Relaxed surfaces of Hf4SiN2 (Cmcm)

Miller indices refer to the conventional cell with roughly a = 3.4 Å, b = 10.8 Å, c = 11.3 Å. A slab's termination, or an adsorbate's site, needn't be the most stable one. Unless it was free, the lattice is the bulk crystal's, which may come from another functional.

A (130) slab (40 Hf, 20 N and 10 Si atoms), relaxed in r2SCAN:
70
Lattice="7.4006 0 0 0 11.276 0 0 0 26.3963" pbc="T T F"
Si 6.993 8.457 7.273
Hf 2.143 8.457 7.694
Hf 4.832 6.909 7.939
Hf 4.832 10.005 7.939
N 2.639 6.354 8.09
N 2.639 10.56 8.09
Hf 0.375 5.705 8.436
Hf 0.375 11.209 8.436
N 5.546 0.695 8.469
N 5.546 4.943 8.469
Si 1.223 2.819 8.619
Hf 3.398 1.226 8.805
Hf 3.398 4.412 8.805
Hf 6.024 2.819 8.889
Si 4.738 8.457 10.024
Hf 7.335 8.457 10.007
Hf 2.601 6.886 10.329
Hf 2.601 10.028 10.329
N 0.373 6.33 10.527
N 0.373 10.584 10.527
Hf 5.559 5.646 10.778
Hf 5.559 11.268 10.778
N 3.343 0.723 10.966
N 3.343 4.915 10.966
Hf 1.148 1.283 11.166
Hf 1.148 4.355 11.166
Hf 3.86 2.819 11.41
Si 6.43 2.819 11.487
Si 2.483 8.457 12.456
Hf 5.072 8.457 12.566
Hf 0.345 6.879 12.719
Hf 0.345 10.035 12.719
N 5.53 6.341 12.996
N 5.53 10.573 12.996
Hf 3.299 0 13.198
Hf 3.299 5.638 13.198
N 1.069 0.703 13.4
N 1.069 4.935 13.4
Hf 6.254 1.241 13.677
Hf 6.254 4.397 13.677
Hf 1.526 2.819 13.83
Si 4.115 2.819 13.94
Si 0.168 8.457 14.909
Hf 2.738 8.457 14.987
Hf 5.45 6.921 15.23
Hf 5.45 9.993 15.23
N 3.255 6.361 15.431
N 3.255 10.553 15.431
Hf 1.039 0.008 15.618
Hf 1.039 5.63 15.618
N 6.225 0.692 15.869
N 6.225 4.946 15.869
Hf 3.997 1.248 16.068
Hf 3.997 4.39 16.068
Si 1.86 2.819 16.373
Hf 6.664 2.819 16.39
Hf 0.574 8.457 17.507
Hf 3.201 6.864 17.591
Hf 3.201 10.05 17.591
Si 5.375 8.457 17.777
N 1.052 6.333 17.927
N 1.052 10.581 17.927
Hf 6.223 0.067 17.961
Hf 6.223 5.571 17.961
N 3.959 0.716 18.306
N 3.959 4.922 18.306
Hf 1.767 1.271 18.457
Hf 1.767 4.367 18.457
Hf 4.455 2.819 18.703
Si 7.006 2.819 19.123

A (131) slab (40 Hf, 20 N and 10 Si atoms), relaxed in r2SCAN with the first 22 atoms held:
70
Lattice="7.4006 0 0 2.3004 11.5415 0 0 0 26.6459" pbc="T T F"
Hf 7.233 8.856 11.211
N 5.017 9.332 11.555
Hf 2.8 9.967 11.932
N 7.983 10.602 12.309
Hf 5.767 11.078 12.653
Hf 4.933 5.245 12.942
Si 7.07 6.853 12.978
Hf 7.9 3.934 13.134
N 2.717 4.668 13.056
Hf 2.258 6.829 13.089
Hf 6.141 1.038 13.18
N 5.683 3.199 13.213
Si 1.329 1.014 13.291
Hf 3.467 2.623 13.327
Hf 4.933 8.331 13.615
N 2.717 8.807 13.959
Hf 7.9 9.442 14.337
N 5.683 10.077 14.714
Hf 3.467 10.553 15.058
Hf 2.632 4.72 15.346
Si 4.77 6.328 15.382
N 7.817 4.144 15.461
N 2.602 0.301 7.82
Hf 0.651 0.593 7.94
Si 4.238 7.874 7.915
Si 5.907 2.321 8.148
Hf 2.075 6.293 8.226
N 7.286 5.707 8.296
Hf 6.783 7.819 8.313
Hf 3.33 2.123 8.372
N 2.786 4.273 8.377
Hf 5.039 5.007 8.509
Hf 8.072 3.688 8.62
Hf 2.033 9.321 8.832
N 7.28 9.774 9.167
Hf 5.108 10.475 9.44
N 2.828 11.134 9.856
Hf 5.743 0.071 10.168
Hf 7.24 5.775 10.588
Si 1.987 7.378 10.591
Hf 4.583 7.38 10.626
N 5.013 5.186 10.672
Hf 1.05 1.55 10.827
N 7.984 3.708 10.817
Hf 2.793 4.49 10.782
Si 3.647 1.556 10.879
Hf 5.785 3.132 10.917
Hf 5.629 3.359 15.494
Hf 7.34 6.302 15.459
Hf 3.836 0.482 15.649
N 3.403 2.662 15.606
Si 6.435 0.482 15.721
Hf 1.168 2.097 15.694
Hf 2.611 7.767 16.048
N 7.833 8.28 16.384
Hf 5.619 8.886 16.663
N 3.479 9.586 17.124
Hf 8.636 10.032 17.498
Hf 7.772 4.205 17.666
Hf 3.378 2.847 17.78
Hf 5.1 5.683 17.845
Hf 1.621 0.064 17.95
N 5.63 3.572 17.893
N 1.129 2.173 18.017
Hf 6.348 1.593 18.074
Si 2.51 5.726 18.219
Si 4.157 0.023 18.377
Hf 7.633 7.338 18.374
N 5.562 7.663 18.597
Hf 3.584 8.291 18.825

A (023) slab (64 Hf, 32 N and 16 Si atoms), relaxed in r2SCAN:
112
Lattice="6.7379 0 0 1.6845 19.7545 0 0 0 27.3447" pbc="T T F"
Hf 3.369 2.028 7.904
Hf 6.738 2.121 7.949
Hf 1.686 16.594 7.862
Hf 3.269 19.29 7.876
Hf 6.838 19.291 7.877
Hf 3.369 5.888 8.433
Hf 6.738 5.881 8.438
N 1.685 7.244 8.674
N 5.054 7.248 8.675
N 3.308 17.345 8.944
N 6.799 17.343 8.942
Si 1.703 3.764 8.985
Si 5.035 3.763 8.985
N 3.369 0.354 9.143
Si 1.688 13.934 9.07
N 6.739 0.425 9.206
N 1.685 10.343 9.241
Si 5.051 13.839 9.218
Hf 3.368 8.76 9.318
Hf 6.739 8.76 9.318
N 5.054 10.352 9.256
Hf 3.37 11.814 9.548
Hf 6.737 11.816 9.548
Hf 5.054 18.166 10.073
Hf 3.399 15.564 10.301
Hf 6.708 15.562 10.298
Hf 1.683 18.287 10.252
Hf 1.698 1.224 10.581
Hf 5.04 1.222 10.584
Hf 1.687 6.55 10.906
Hf 5.052 6.551 10.907
Hf 3.369 3.945 11.011
Hf 6.738 3.943 10.996
Hf 1.686 10.198 11.504
Hf 5.052 10.191 11.506
N 3.369 11.734 11.745
N 6.739 11.733 11.742
N 3.368 1.98 12.026
N 6.738 1.986 12.022
Si 3.368 8.192 12.033
Si 6.739 8.192 12.033
Hf 1.685 13.322 12.1
Hf 5.054 13.292 12.117
N 1.682 4.85 12.28
N 5.056 4.851 12.28
Si 3.401 18.411 12.264
Si 6.705 18.414 12.264
N 3.363 14.89 12.373
N 6.746 14.892 12.367
Hf 1.686 16.416 12.776
Hf 5.053 16.391 12.777
Hf 1.681 2.895 13.25
Hf 5.057 2.896 13.25
Hf 3.368 0.279 13.423
Hf 6.738 0.258 13.398
Hf 3.368 5.662 13.674
Hf 6.739 5.659 13.671
Hf 6.739 11.042 13.922
Hf 3.369 11.063 13.947
Hf 1.688 8.426 14.095
Hf 5.05 8.425 14.095
Hf 3.368 14.66 14.569
Hf 6.739 14.685 14.567
N 1.69 16.186 14.972
N 5.045 16.184 14.978
N 1.687 6.471 15.064
N 5.05 6.47 15.065
Si 1.652 12.665 15.081
Si 5.086 12.661 15.08
Hf 3.368 17.754 15.245
Hf 6.738 17.784 15.228
Si 3.368 3.129 15.312
Si 6.739 3.129 15.312
N 3.369 9.335 15.322
N 6.739 9.341 15.319
N 1.685 19.342 15.6
N 5.053 19.342 15.603
Hf 1.683 1.123 15.841
Hf 5.054 1.13 15.839
Hf 3.369 7.378 16.348
Hf 6.738 7.376 16.334
Hf 1.682 4.771 16.438
Hf 5.055 4.77 16.437
Hf 1.671 10.097 16.764
Hf 5.067 10.099 16.761
Hf 1.655 15.512 17.044
Hf 5.083 15.513 17.046
Hf 3.37 12.788 17.093
Hf 6.737 12.909 17.271
Hf 1.684 19.261 17.796
Hf 5.054 19.259 17.797
Hf 3.367 2.561 18.027
Hf 6.739 2.561 18.027
N 1.684 0.978 18.104
N 5.053 0.969 18.088
N 3.368 10.896 18.138
Si 6.74 17.236 18.127
N 6.738 10.967 18.202
Si 3.366 17.142 18.275
Si 1.666 7.557 18.36
Si 5.072 7.558 18.36
N 1.745 13.73 18.4
N 4.992 13.733 18.403
N 1.684 4.077 18.671
N 5.053 4.073 18.669
Hf 3.369 5.44 18.906
Hf 6.737 5.433 18.912
Hf 3.369 9.2 19.395
Hf 6.738 9.293 19.441
Hf 1.785 11.785 19.468
Hf 4.953 11.784 19.468
Hf 3.368 14.481 19.483

A (110) slab (32 Hf, 16 N and 8 Si atoms), relaxed in r2SCAN:
56
Lattice="5.663 0 0 0 11.276 0 0 0 27.3705" pbc="T T F"
Hf 0.462 8.457 7.616
N 0.818 6.364 7.94
N 0.818 10.55 7.94
Hf 1.851 1.057 8.1
Hf 1.851 4.581 8.1
Si 3.618 8.457 8.306
Si 5.653 2.819 8.817
Hf 4.701 5.729 9.019
Hf 4.701 11.185 9.019
Hf 1.837 6.945 9.818
Hf 1.837 9.968 9.818
N 2.747 0.683 10.039
N 2.747 4.955 10.039
Hf 3.398 2.819 10.142
Hf 4.905 8.457 10.7
N 5.564 6.352 10.959
N 5.564 10.562 10.959
Hf 0.864 1.275 11.16
Hf 0.864 4.363 11.16
Si 2.595 8.457 11.829
Hf 3.645 0.03 12.085
Hf 3.645 5.608 12.085
Si 4.721 2.819 12.356
Hf 0.774 6.878 12.959
Hf 0.774 10.036 12.959
N 1.743 0.701 13.239
N 1.743 4.937 13.239
Hf 2.338 2.819 13.393
Hf 3.978 8.457 13.977
N 4.573 6.339 14.132
N 4.573 10.575 14.132
Hf 5.541 1.24 14.411
Hf 5.541 4.398 14.411
Si 1.595 8.457 15.014
Hf 2.67 5.668 15.286
Hf 2.67 11.246 15.286
Si 3.72 2.819 15.542
Hf 5.452 6.913 16.211
Hf 5.452 10.001 16.211
N 0.752 0.714 16.411
N 0.752 4.924 16.411
Hf 1.411 2.819 16.67
Hf 2.917 8.457 17.228
N 3.569 6.321 17.332
N 3.569 10.593 17.332
Hf 4.478 1.307 17.552
Hf 4.478 4.33 17.552
Hf 1.614 0.091 18.351
Hf 1.614 5.547 18.351
Si 0.662 8.457 18.553
Si 2.698 2.819 19.065
Hf 4.465 6.695 19.271
Hf 4.465 10.219 19.271
N 5.497 0.726 19.431
N 5.497 4.912 19.431
Hf 0.191 2.819 19.755
